Relaxed structures from a DFT study of a neutral Si atom on Ga's site in clean GaN(11-20)

They can include metastable forms and reference structures, such as a clean host or a free molecule. Learned potentials proposed many of the starting structures, and made any amorphous part.

A slab (Ga63H16N64Si, net moment 1 μB), relaxed in r2SCAN+rVV10 with the first 32 atoms held:
144
Lattice="11.0051 0 0 0 10.3482 0 0 0 25" pbc="T T F"
H 1.093 2.071 6
H 6.595 2.071 6
H 4.41 4.658 6
H 9.912 4.658 6
H 1.093 7.245 6
H 6.595 7.245 6
H 4.41 9.832 6
H 9.912 9.832 6
H 4.145 2.281 6.458
H 9.648 2.281 6.458
H 1.357 4.868 6.458
H 6.86 4.868 6.458
H 4.145 7.455 6.458
H 9.648 7.455 6.458
H 1.357 10.042 6.458
H 6.86 10.042 6.458
Ga 3.668 0 7.284
Ga 9.171 0 7.284
N 3.668 1.949 7.284
N 9.171 1.949 7.284
Ga 1.834 2.587 7.284
Ga 7.337 2.587 7.284
N 1.834 4.536 7.284
N 7.337 4.536 7.284
Ga 3.668 5.174 7.284
Ga 9.171 5.174 7.284
N 3.668 7.123 7.284
N 9.171 7.123 7.284
Ga 1.834 7.761 7.284
Ga 7.337 7.761 7.284
N 1.834 9.71 7.284
N 7.337 9.71 7.284
Ga 0.894 0.03 8.865
Ga 6.397 0.03 8.866
N 0.937 1.975 8.893
N 6.44 1.975 8.893
Ga 4.609 2.616 8.866
Ga 10.111 2.616 8.866
N 4.566 4.561 8.89
N 10.068 4.561 8.893
Ga 0.893 5.203 8.865
Ga 6.397 5.203 8.866
N 0.936 7.148 8.89
N 6.439 7.148 8.889
Ga 4.609 7.791 8.863
Ga 10.111 7.791 8.865
N 4.566 9.736 8.892
N 10.068 9.736 8.892
N 3.676 7.151 10.446
Ga 3.66 0.028 10.473
Ga 9.163 0.028 10.473
N 3.678 1.977 10.453
N 9.181 1.977 10.454
Ga 1.843 2.614 10.474
Ga 7.346 2.615 10.475
N 1.824 4.564 10.452
N 7.327 4.564 10.454
Ga 3.66 5.201 10.469
Ga 9.162 5.201 10.474
N 9.18 7.151 10.45
Ga 1.842 7.788 10.47
Ga 7.346 7.789 10.468
N 1.825 9.738 10.452
N 7.328 9.739 10.452
Ga 0.914 0.026 12.048
Ga 6.416 0.028 12.049
Ga 4.59 2.613 12.049
N 4.581 4.562 12.05
Ga 0.91 5.2 12.048
N 6.423 7.149 12.048
Ga 4.589 7.788 12.039
Ga 10.092 7.787 12.045
N 0.923 1.976 12.06
N 6.426 1.977 12.062
Ga 10.093 2.614 12.05
N 10.082 4.563 12.06
Ga 6.417 5.199 12.052
N 0.92 7.149 12.053
N 4.582 9.737 12.057
N 10.084 9.737 12.058
Ga 3.668 0.025 13.649
N 3.671 1.973 13.642
N 9.176 1.974 13.643
N 1.828 4.561 13.639
N 7.335 4.561 13.648
Ga 3.664 5.198 13.636
N 3.666 7.149 13.624
N 9.172 7.149 13.634
Ga 1.831 7.784 13.645
Ga 7.338 7.787 13.634
N 1.832 9.735 13.639
N 7.337 9.738 13.639
Ga 9.173 0.025 13.651
Ga 1.835 2.612 13.652
Ga 7.34 2.612 13.656
Ga 9.169 5.198 13.655
Ga 0.914 0.029 15.219
Ga 6.419 0.025 15.223
N 0.932 1.981 15.246
Ga 4.596 2.609 15.219
Ga 10.095 2.613 15.223
N 4.578 4.556 15.21
Ga 0.913 5.197 15.224
Ga 6.405 5.205 15.229
N 0.921 7.149 15.231
N 6.424 7.152 15.208
Ga 4.59 7.795 15.196
Ga 10.092 7.787 15.213
N 4.577 9.746 15.239
N 10.079 9.74 15.241
N 6.439 1.981 15.253
N 10.07 4.564 15.25
N 9.168 1.967 16.839
N 1.866 4.552 16.837
Ga 3.69 5.205 16.835
N 3.648 7.138 16.791
N 9.172 7.134 16.828
Ga 7.348 7.745 16.839
N 1.84 9.731 16.833
N 7.34 9.694 16.835
Ga 3.663 0.011 16.888
Ga 9.152 0.014 16.877
N 3.682 1.968 16.855
Ga 1.859 2.606 16.882
Ga 7.355 2.616 16.894
N 7.29 4.592 16.889
Ga 9.148 5.19 16.892
Ga 1.842 7.785 16.86
Ga 0.738 0.14 18.212
Ga 6.24 0.113 18.207
Ga 4.806 2.744 18.204
Ga 10.274 2.728 18.217
Ga 0.752 5.319 18.199
Ga 4.763 7.844 18.164
Ga 10.27 7.901 18.206
N 4.752 4.581 18.29
Si 6.366 5.225 18.337
N 6.368 6.941 18.269
N 0.936 1.949 18.427
N 6.44 1.916 18.422
N 10.096 4.538 18.414
N 0.935 7.13 18.413
N 4.592 9.651 18.417
N 10.076 9.711 18.421

A slab (Ga63H16N64Si, net moment 1 μB), relaxed in r2SCAN+rVV10 with the first 32 atoms held:
144
Lattice="11.0051 0 0 0 10.3482 0 0 0 25" pbc="T T F"
H 1.093 2.071 6
H 6.595 2.071 6
H 4.41 4.658 6
H 9.912 4.658 6
H 1.093 7.245 6
H 6.595 7.245 6
H 4.41 9.832 6
H 9.912 9.832 6
H 4.145 2.281 6.458
H 9.648 2.281 6.458
H 1.357 4.868 6.458
H 6.86 4.868 6.458
H 4.145 7.455 6.458
H 9.648 7.455 6.458
H 1.357 10.042 6.458
H 6.86 10.042 6.458
Ga 3.668 0 7.284
Ga 9.171 0 7.284
N 3.668 1.949 7.284
N 9.171 1.949 7.284
Ga 1.834 2.587 7.284
Ga 7.337 2.587 7.284
N 1.834 4.536 7.284
N 7.337 4.536 7.284
Ga 3.668 5.174 7.284
Ga 9.171 5.174 7.284
N 3.668 7.123 7.284
N 9.171 7.123 7.284
Ga 1.834 7.761 7.284
Ga 7.337 7.761 7.284
N 1.834 9.71 7.284
N 7.337 9.71 7.284
Ga 0.895 0.029 8.866
Ga 6.396 0.03 8.865
N 0.938 1.974 8.893
N 6.439 1.975 8.895
Ga 4.608 2.616 8.868
Ga 10.112 2.617 8.864
N 4.565 4.561 8.891
N 10.069 4.561 8.889
Ga 0.894 5.203 8.865
Ga 6.395 5.203 8.863
N 0.937 7.148 8.892
N 6.439 7.148 8.891
Ga 4.608 7.791 8.866
Ga 10.112 7.791 8.863
N 4.565 9.736 8.892
N 10.069 9.736 8.891
N 9.18 1.977 10.449
N 7.327 4.563 10.449
N 9.179 7.151 10.448
Ga 3.66 0.028 10.475
Ga 9.163 0.028 10.47
N 3.681 1.977 10.457
Ga 1.846 2.614 10.475
Ga 7.344 2.613 10.477
N 1.825 4.563 10.451
Ga 3.659 5.201 10.472
Ga 9.162 5.201 10.468
N 3.678 7.151 10.451
Ga 1.843 7.788 10.473
Ga 7.345 7.79 10.47
N 1.825 9.738 10.453
N 7.327 9.74 10.452
Ga 6.41 0.024 12.046
Ga 10.1 2.613 12.039
N 10.086 4.562 12.05
Ga 0.916 5.199 12.048
Ga 6.411 5.203 12.038
Ga 4.586 7.787 12.05
Ga 10.095 7.787 12.04
Ga 0.917 0.026 12.051
N 0.929 1.975 12.061
N 6.421 1.974 12.07
Ga 4.584 2.615 12.061
N 4.579 4.564 12.056
N 0.923 7.149 12.057
N 6.422 7.152 12.053
N 4.578 9.736 12.059
N 10.086 9.736 12.052
Ga 9.171 0.019 13.64
N 9.168 1.969 13.619
Ga 7.346 2.618 13.641
N 1.831 4.556 13.638
N 7.337 4.561 13.622
Ga 9.171 5.204 13.635
N 3.67 7.146 13.639
N 9.17 7.153 13.628
Ga 7.332 7.782 13.647
N 1.834 9.735 13.643
N 7.33 9.741 13.639
Ga 3.671 0.026 13.659
N 3.689 1.976 13.661
Ga 1.841 2.605 13.663
Ga 3.665 5.193 13.653
Ga 1.836 7.784 13.653
Ga 0.915 0.023 15.225
Ga 6.414 0.019 15.221
N 0.899 1.974 15.24
Ga 10.078 2.617 15.19
N 4.568 4.557 15.235
N 10.076 4.56 15.218
Ga 0.915 5.197 15.22
Ga 6.396 5.176 15.193
N 0.925 7.15 15.238
N 6.428 7.123 15.227
Ga 4.586 7.781 15.226
Ga 10.094 7.784 15.208
N 4.582 9.741 15.241
N 10.073 9.744 15.235
N 6.496 2.021 15.312
Ga 4.574 2.613 15.289
Ga 9.123 0.017 16.85
N 3.654 1.957 16.844
N 8.999 2.009 16.784
Si 7.309 2.595 16.814
N 7.338 4.384 16.784
N 1.824 4.544 16.835
Ga 9.141 5.165 16.842
N 3.667 7.129 16.835
N 9.156 7.106 16.8
N 1.833 9.713 16.843
N 7.332 9.698 16.808
Ga 3.652 0.028 16.896
Ga 1.846 2.594 16.883
Ga 3.659 5.167 16.9
Ga 1.851 7.767 16.886
Ga 7.35 7.758 16.855
Ga 0.705 0.123 18.195
Ga 6.249 0.182 18.166
N 6.475 2.008 18.176
Ga 10.18 2.728 18.18
Ga 6.226 5.232 18.178
Ga 0.715 5.299 18.205
Ga 4.81 7.864 18.199
Ga 10.236 7.886 18.19
N 0.823 1.937 18.364
N 4.57 4.52 18.417
N 10.036 4.536 18.401
N 6.468 7.044 18.378
N 0.897 7.112 18.414
N 4.629 9.681 18.398
N 10.035 9.702 18.391
Ga 4.603 2.63 18.539

A slab (Ga63H16N64Si, net moment 1 μB), relaxed in r2SCAN+rVV10 with the first 32 atoms held:
144
Lattice="11.0051 0 0 0 10.3482 0 0 0 25" pbc="T T F"
H 1.093 2.071 6
H 6.595 2.071 6
H 4.41 4.658 6
H 9.912 4.658 6
H 1.093 7.245 6
H 6.595 7.245 6
H 4.41 9.832 6
H 9.912 9.832 6
H 4.145 2.281 6.458
H 9.648 2.281 6.458
H 1.357 4.868 6.458
H 6.86 4.868 6.458
H 4.145 7.455 6.458
H 9.648 7.455 6.458
H 1.357 10.042 6.458
H 6.86 10.042 6.458
Ga 3.668 0 7.284
Ga 9.171 0 7.284
N 3.668 1.949 7.284
N 9.171 1.949 7.284
Ga 1.834 2.587 7.284
Ga 7.337 2.587 7.284
N 1.834 4.536 7.284
N 7.337 4.536 7.284
Ga 3.668 5.174 7.284
Ga 9.171 5.174 7.284
N 3.668 7.123 7.284
N 9.171 7.123 7.284
Ga 1.834 7.761 7.284
Ga 7.337 7.761 7.284
N 1.834 9.71 7.284
N 7.337 9.71 7.284
Ga 0.894 0.03 8.866
Ga 6.396 0.03 8.865
N 0.937 1.975 8.892
N 6.439 1.975 8.895
Ga 4.609 2.617 8.866
Ga 10.112 2.617 8.865
N 4.566 4.561 8.892
N 10.069 4.561 8.89
Ga 0.894 5.204 8.865
Ga 6.396 5.203 8.864
N 0.937 7.149 8.892
N 6.439 7.148 8.891
Ga 4.608 7.791 8.865
Ga 10.112 7.791 8.864
N 4.566 9.736 8.892
N 10.069 9.736 8.891
N 7.327 4.563 10.449
N 9.18 7.151 10.448
Ga 3.659 0.027 10.473
Ga 9.164 0.028 10.472
N 3.679 1.977 10.454
N 9.18 1.977 10.45
Ga 1.843 2.615 10.474
Ga 7.346 2.613 10.476
N 1.826 4.564 10.451
Ga 3.659 5.202 10.472
Ga 9.163 5.201 10.47
N 3.678 7.151 10.452
Ga 1.842 7.789 10.473
Ga 7.346 7.789 10.47
N 1.825 9.738 10.452
N 7.327 9.739 10.452
Ga 6.412 0.024 12.045
Ga 10.097 2.613 12.046
N 10.086 4.563 12.049
Ga 0.915 5.2 12.048
Ga 6.413 5.203 12.039
Ga 4.587 7.787 12.048
Ga 10.094 7.787 12.043
Ga 0.915 0.026 12.051
N 0.927 1.975 12.058
N 6.419 1.974 12.07
Ga 4.585 2.616 12.05
N 4.58 4.564 12.059
N 0.924 7.149 12.057
N 6.423 7.152 12.054
N 4.579 9.737 12.059
N 10.085 9.735 12.053
Ga 9.177 0.026 13.646
N 3.674 1.973 13.647
N 9.177 1.972 13.625
Ga 7.359 2.615 13.636
N 1.832 4.559 13.638
N 7.338 4.559 13.623
Ga 9.177 5.2 13.642
N 9.172 7.15 13.629
N 3.67 7.15 13.641
Ga 7.339 7.78 13.646
N 1.832 9.737 13.643
N 7.333 9.74 13.637
Ga 3.665 0.02 13.652
Ga 1.821 2.608 13.664
Ga 3.661 5.199 13.65
Ga 1.831 7.786 13.655
Ga 0.907 0.024 15.231
Ga 6.422 0.021 15.214
N 0.896 1.974 15.24
Ga 4.57 2.616 15.225
Ga 10.066 2.611 15.246
N 4.57 4.562 15.242
N 10.079 4.556 15.219
Ga 0.909 5.2 15.221
Ga 6.407 5.176 15.193
N 6.43 7.122 15.23
N 0.927 7.152 15.238
Ga 4.594 7.785 15.22
Ga 10.09 7.782 15.217
N 4.584 9.747 15.242
N 10.072 9.74 15.235
N 6.48 2.025 15.302
N 3.624 1.957 16.819
N 8.992 2.003 16.769
Si 7.353 2.583 16.788
N 7.334 4.379 16.795
N 1.834 4.554 16.827
N 3.672 7.149 16.839
N 9.16 7.086 16.804
N 1.826 9.725 16.845
N 7.343 9.689 16.802
Ga 3.636 0.013 16.883
Ga 9.141 0.043 16.863
Ga 1.769 2.611 16.901
Ga 9.177 5.127 16.873
Ga 3.638 5.203 16.881
Ga 7.369 7.75 16.852
Ga 1.84 7.78 16.889
Ga 6.269 0.143 18.145
N 6.458 1.986 18.145
Ga 4.742 2.74 18.129
Ga 0.696 0.163 18.223
Ga 0.704 5.289 18.206
Ga 6.261 5.254 18.186
Ga 4.796 7.896 18.205
Ga 10.257 7.867 18.189
N 0.83 1.966 18.393
N 4.577 4.53 18.424
N 10.054 4.535 18.419
N 0.925 7.106 18.419
N 6.447 7.064 18.378
N 4.617 9.719 18.417
N 10.052 9.678 18.375
Ga 10.041 2.65 18.625

A slab (Ga63H16N64Si, net moment 1 μB), relaxed in r2SCAN+rVV10 with the first 32 atoms held:
144
Lattice="11.0051 0 0 0 10.3482 0 0 0 25" pbc="T T F"
H 1.093 2.071 6
H 6.595 2.071 6
H 4.41 4.658 6
H 9.912 4.658 6
H 1.093 7.245 6
H 6.595 7.245 6
H 4.41 9.832 6
H 9.912 9.832 6
H 4.145 2.281 6.458
H 9.648 2.281 6.458
H 1.357 4.868 6.458
H 6.86 4.868 6.458
H 4.145 7.455 6.458
H 9.648 7.455 6.458
H 1.357 10.042 6.458
H 6.86 10.042 6.458
Ga 3.668 0 7.284
Ga 9.171 0 7.284
N 3.668 1.949 7.284
N 9.171 1.949 7.284
Ga 1.834 2.587 7.284
Ga 7.337 2.587 7.284
N 1.834 4.536 7.284
N 7.337 4.536 7.284
Ga 3.668 5.174 7.284
Ga 9.171 5.174 7.284
N 3.668 7.123 7.284
N 9.171 7.123 7.284
Ga 1.834 7.761 7.284
Ga 7.337 7.761 7.284
N 1.834 9.71 7.284
N 7.337 9.71 7.284
Ga 0.894 0.029 8.865
Ga 6.396 0.031 8.865
N 0.937 1.974 8.891
N 6.44 1.976 8.893
Ga 4.608 2.616 8.865
Ga 10.112 2.616 8.864
N 4.566 4.561 8.892
N 10.066 4.561 8.893
Ga 0.892 5.204 8.866
Ga 6.398 5.202 8.872
N 0.936 7.148 8.89
N 6.44 7.147 8.891
Ga 4.609 7.79 8.864
Ga 10.112 7.791 8.864
N 4.567 9.735 8.89
N 10.069 9.735 8.89
N 3.677 1.976 10.45
N 9.182 1.976 10.449
N 3.676 7.15 10.448
N 9.18 7.151 10.449
N 1.824 9.737 10.449
Ga 3.658 0.027 10.47
Ga 9.164 0.027 10.471
Ga 1.841 2.614 10.473
Ga 7.349 2.611 10.474
N 1.819 4.563 10.454
N 7.329 4.563 10.471
Ga 3.655 5.201 10.47
Ga 9.165 5.204 10.476
Ga 1.841 7.787 10.472
Ga 7.347 7.791 10.469
N 7.328 9.74 10.45
Ga 0.915 0.027 12.048
Ga 4.59 2.607 12.045
Ga 10.091 2.61 12.047
N 4.582 4.556 12.047
N 6.42 7.147 12.047
Ga 4.587 7.792 12.041
Ga 10.093 7.787 12.045
Ga 6.419 0.021 12.051
N 0.922 1.977 12.057
N 6.43 1.98 12.06
N 10.071 4.561 12.068
Ga 0.916 5.197 12.058
Ga 6.401 5.206 12.053
N 0.921 7.146 12.054
N 4.583 9.74 12.051
N 10.084 9.737 12.054
Ga 9.164 0.018 13.647
N 3.681 1.979 13.642
N 9.159 1.978 13.629
N 1.868 4.558 13.638
Ga 3.698 5.201 13.645
N 3.673 7.143 13.626
N 9.17 7.141 13.629
Ga 1.836 7.785 13.646
Ga 7.337 7.752 13.643
N 1.84 9.735 13.63
N 7.332 9.699 13.634
Ga 3.676 0.019 13.653
Ga 1.842 2.607 13.652
Ga 7.327 2.61 13.661
N 7.26 4.609 13.737
Ga 9.168 5.198 13.665
Ga 0.913 0.024 15.212
Ga 6.417 0.004 15.212
N 6.43 1.944 15.216
N 0.929 1.974 15.228
Ga 4.618 2.608 15.219
Ga 10.097 2.607 15.212
N 4.742 4.605 15.214
N 10.099 4.556 15.214
Ga 0.93 5.2 15.211
Si 6.427 5.186 15.224
N 6.424 6.975 15.206
N 0.925 7.151 15.223
Ga 4.589 7.754 15.216
Ga 10.093 7.787 15.213
N 4.588 9.703 15.225
N 10.079 9.737 15.223
N 7.281 4.586 16.622
N 3.684 1.973 16.81
N 9.153 1.96 16.808
Ga 7.339 2.631 16.838
N 1.885 4.554 16.798
Ga 9.122 5.182 16.83
N 3.666 7.136 16.813
N 9.165 7.126 16.808
N 1.839 9.725 16.816
N 7.333 9.677 16.798
Ga 3.659 0.019 16.867
Ga 9.139 0.007 16.86
Ga 1.865 2.608 16.865
Ga 3.722 5.203 16.915
Ga 7.337 7.721 16.898
Ga 1.852 7.778 16.863
Ga 0.734 0.137 18.194
Ga 6.236 0.119 18.179
Ga 4.781 2.748 18.223
Ga 10.257 2.719 18.186
Ga 0.743 5.305 18.162
Ga 4.775 7.892 18.2
Ga 10.259 7.887 18.196
N 10.074 4.53 18.349
N 0.923 1.948 18.395
N 6.437 1.929 18.362
N 4.604 4.546 18.426
N 0.924 7.114 18.396
N 6.417 7.117 18.412
N 4.562 9.708 18.409
N 10.073 9.7 18.395
Ga 6.402 5.229 18.58

A slab (Ga63H16N64Si, net moment 1 μB), relaxed in r2SCAN+rVV10 with the first 32 atoms held:
144
Lattice="11.0051 0 0 0 10.3482 0 0 0 25" pbc="T T F"
H 1.093 2.071 6
H 6.595 2.071 6
H 4.41 4.658 6
H 9.912 4.658 6
H 1.093 7.245 6
H 6.595 7.245 6
H 4.41 9.832 6
H 9.912 9.832 6
H 4.145 2.281 6.458
H 9.648 2.281 6.458
H 1.357 4.868 6.458
H 6.86 4.868 6.458
H 4.145 7.455 6.458
H 9.648 7.455 6.458
H 1.357 10.042 6.458
H 6.86 10.042 6.458
Ga 3.668 0 7.284
Ga 9.171 0 7.284
N 3.668 1.949 7.284
N 9.171 1.949 7.284
Ga 1.834 2.587 7.284
Ga 7.337 2.587 7.284
N 1.834 4.536 7.284
N 7.337 4.536 7.284
Ga 3.668 5.174 7.284
Ga 9.171 5.174 7.284
N 3.668 7.123 7.284
N 9.171 7.123 7.284
Ga 1.834 7.761 7.284
Ga 7.337 7.761 7.284
N 1.834 9.71 7.284
N 7.337 9.71 7.284
Ga 0.896 0.028 8.866
Ga 6.394 0.026 8.866
N 0.942 1.974 8.894
N 6.439 1.974 8.911
Ga 4.606 2.618 8.867
Ga 10.117 2.617 8.862
N 4.566 4.561 8.89
N 10.069 4.56 8.889
Ga 0.896 5.203 8.866
Ga 6.394 5.205 8.863
N 0.938 7.148 8.89
N 6.439 7.15 8.891
Ga 4.607 7.79 8.865
Ga 10.114 7.79 8.863
N 4.565 9.736 8.889
N 10.069 9.735 8.889
N 9.178 1.97 10.444
N 1.826 4.56 10.449
N 7.33 4.559 10.446
N 3.678 7.151 10.449
N 9.178 7.154 10.446
N 1.826 9.739 10.45
Ga 3.661 0.022 10.473
Ga 9.163 0.02 10.47
N 3.693 1.975 10.464
Ga 1.841 2.612 10.482
Ga 7.361 2.62 10.477
Ga 3.658 5.202 10.471
Ga 9.165 5.207 10.467
Ga 1.842 7.788 10.474
Ga 7.343 7.784 10.477
N 7.322 9.744 10.456
Ga 10.071 2.617 12.037
N 10.079 4.556 12.047
Ga 0.913 5.2 12.047
Ga 6.412 5.173 12.04
N 0.915 7.148 12.05
Ga 4.594 7.78 12.049
N 4.596 9.741 12.05
Ga 0.911 0.02 12.05
Ga 6.425 0.017 12.06
N 0.892 1.971 12.059
Ga 4.587 2.617 12.064
N 4.582 4.556 12.052
N 6.428 7.117 12.056
Ga 10.086 7.781 12.052
N 10.075 9.741 12.059
N 6.498 2.02 12.171
Ga 3.666 0.012 13.649
Ga 9.151 0.013 13.649
N 3.661 1.963 13.621
N 9.014 2.016 13.622
Ga 1.824 2.61 13.646
Si 7.335 2.602 13.635
N 7.335 4.389 13.622
N 1.832 4.557 13.627
Ga 3.663 5.2 13.65
Ga 9.177 5.169 13.65
N 3.669 7.147 13.627
N 9.16 7.114 13.627
Ga 7.336 7.763 13.648
N 1.835 9.728 13.626
N 7.336 9.707 13.622
Ga 1.831 7.779 13.65
N 6.502 2.016 15.074
Ga 0.909 0.014 15.213
Ga 6.427 0.014 15.198
N 0.894 1.967 15.205
Ga 4.59 2.612 15.19
Ga 10.071 2.612 15.226
N 4.579 4.552 15.221
N 10.074 4.552 15.227
Ga 0.912 5.195 15.219
Ga 6.412 5.167 15.224
N 0.919 7.145 15.225
N 6.433 7.112 15.214
Ga 4.596 7.776 15.217
Ga 10.086 7.775 15.216
N 4.594 9.738 15.222
N 10.07 9.737 15.214
N 9.172 1.949 16.817
N 3.675 1.953 16.782
N 1.836 4.539 16.814
N 7.341 4.542 16.816
N 3.667 7.131 16.814
N 9.169 7.132 16.821
N 1.837 9.717 16.811
N 7.338 9.718 16.797
Ga 3.656 0.006 16.869
Ga 9.16 0.003 16.876
Ga 1.844 2.595 16.855
Ga 7.371 2.607 16.855
Ga 3.653 5.187 16.875
Ga 9.161 5.189 16.883
Ga 1.846 7.77 16.872
Ga 7.349 7.763 16.867
Ga 0.756 0.119 18.226
Ga 6.248 0.108 18.211
Ga 4.741 2.714 18.206
Ga 10.262 2.705 18.235
Ga 0.755 5.293 18.23
Ga 6.253 5.295 18.236
Ga 4.746 7.881 18.231
Ga 10.258 7.881 18.233
N 6.416 1.93 18.34
N 0.94 1.937 18.402
N 4.571 4.527 18.414
N 10.08 4.522 18.416
N 0.932 7.111 18.415
N 6.429 7.115 18.408
N 4.568 9.7 18.416
N 10.08 9.7 18.413

A slab (Ga63H16N64Si, net moment 1 μB), relaxed in r2SCAN+rVV10 with the first 32 atoms held:
144
Lattice="11.0051 0 0 0 10.3482 0 0 0 25" pbc="T T F"
H 1.093 2.071 6
H 6.595 2.071 6
H 4.41 4.658 6
H 9.912 4.658 6
H 1.093 7.245 6
H 6.595 7.245 6
H 4.41 9.832 6
H 9.912 9.832 6
H 4.145 2.281 6.458
H 9.648 2.281 6.458
H 1.357 4.868 6.458
H 6.86 4.868 6.458
H 4.145 7.455 6.458
H 9.648 7.455 6.458
H 1.357 10.042 6.458
H 6.86 10.042 6.458
Ga 3.668 0 7.284
Ga 9.171 0 7.284
N 3.668 1.949 7.284
N 9.171 1.949 7.284
Ga 1.834 2.587 7.284
Ga 7.337 2.587 7.284
N 1.834 4.536 7.284
N 7.337 4.536 7.284
Ga 3.668 5.174 7.284
Ga 9.171 5.174 7.284
N 3.668 7.123 7.284
N 9.171 7.123 7.284
Ga 1.834 7.761 7.284
Ga 7.337 7.761 7.284
N 1.834 9.71 7.284
N 7.337 9.71 7.284
Ga 0.896 0.03 8.867
Ga 6.401 0.026 8.87
N 0.937 1.977 8.89
N 6.446 1.983 8.896
Ga 4.609 2.608 8.864
Ga 10.11 2.611 8.867
N 4.572 4.553 8.885
N 10.05 4.559 8.902
Ga 0.896 5.2 8.873
Ga 6.384 5.207 8.866
N 0.937 7.144 8.889
N 6.437 7.141 8.887
Ga 4.607 7.797 8.861
Ga 10.114 7.791 8.864
N 4.57 9.74 8.888
N 10.068 9.736 8.889
N 9.168 1.98 10.444
N 3.682 7.144 10.441
N 9.18 7.144 10.445
N 1.833 9.736 10.443
N 7.325 9.705 10.45
Ga 3.666 0.02 10.478
Ga 9.16 0.02 10.474
N 3.688 1.981 10.454
Ga 1.847 2.607 10.476
Ga 7.339 2.605 10.488
N 1.854 4.56 10.452
Ga 3.682 5.205 10.463
Ga 9.167 5.206 10.491
Ga 1.843 7.788 10.472
Ga 7.351 7.761 10.466
N 7.256 4.608 10.568
Ga 0.918 0.019 12.049
Ga 6.418 0.003 12.047
N 6.425 1.946 12.042
N 0.922 1.967 12.045
Ga 4.611 2.602 12.048
Ga 10.096 2.6 12.047
N 4.742 4.605 12.039
N 10.094 4.55 12.041
Ga 0.925 5.198 12.046
Si 6.42 5.191 12.038
N 6.424 6.976 12.038
N 0.924 7.145 12.045
Ga 4.583 7.757 12.048
Ga 10.099 7.789 12.047
N 4.596 9.701 12.046
N 10.086 9.735 12.045
N 7.263 4.599 13.478
Ga 3.675 0.011 13.648
Ga 9.168 0.011 13.648
N 3.679 1.972 13.612
N 9.159 1.972 13.619
Ga 1.839 2.598 13.647
Ga 7.329 2.596 13.63
N 1.863 4.55 13.607
Ga 9.173 5.195 13.623
N 3.675 7.135 13.625
N 9.173 7.135 13.618
N 1.841 9.727 13.624
N 7.333 9.696 13.613
Ga 3.687 5.196 13.658
Ga 1.836 7.778 13.651
Ga 7.344 7.752 13.655
Ga 0.916 0.014 15.219
Ga 6.418 0.009 15.212
N 0.926 1.966 15.219
N 6.433 1.97 15.206
Ga 4.589 2.593 15.221
Ga 10.092 2.596 15.215
N 4.579 4.544 15.219
N 10.066 4.549 15.195
Ga 0.915 5.185 15.205
Ga 6.399 5.194 15.199
N 0.927 7.135 15.22
N 6.425 7.134 15.216
Ga 4.588 7.782 15.225
Ga 10.097 7.776 15.218
N 4.58 9.73 15.225
N 10.081 9.726 15.219
N 3.666 1.947 16.816
N 9.171 1.947 16.812
N 1.832 4.535 16.808
N 7.341 4.534 16.769
N 3.668 7.123 16.818
N 9.172 7.124 16.812
N 1.836 9.709 16.82
N 7.34 9.711 16.81
Ga 3.655 0.002 16.88
Ga 9.16 0.002 16.873
Ga 1.846 2.589 16.874
Ga 7.354 2.588 16.863
Ga 3.651 5.178 16.876
Ga 9.158 5.18 16.858
Ga 1.847 7.764 16.876
Ga 7.355 7.766 16.872
Ga 0.749 0.115 18.229
Ga 6.257 0.115 18.224
Ga 4.754 2.7 18.226
Ga 10.253 2.701 18.224
Ga 0.746 5.289 18.221
Ga 6.262 5.282 18.209
Ga 4.757 7.872 18.23
Ga 10.255 7.875 18.227
N 0.927 1.933 18.413
N 6.435 1.934 18.401
N 4.581 4.518 18.404
N 10.07 4.519 18.397
N 0.928 7.104 18.414
N 6.436 7.099 18.404
N 4.58 9.69 18.415
N 10.075 9.692 18.413
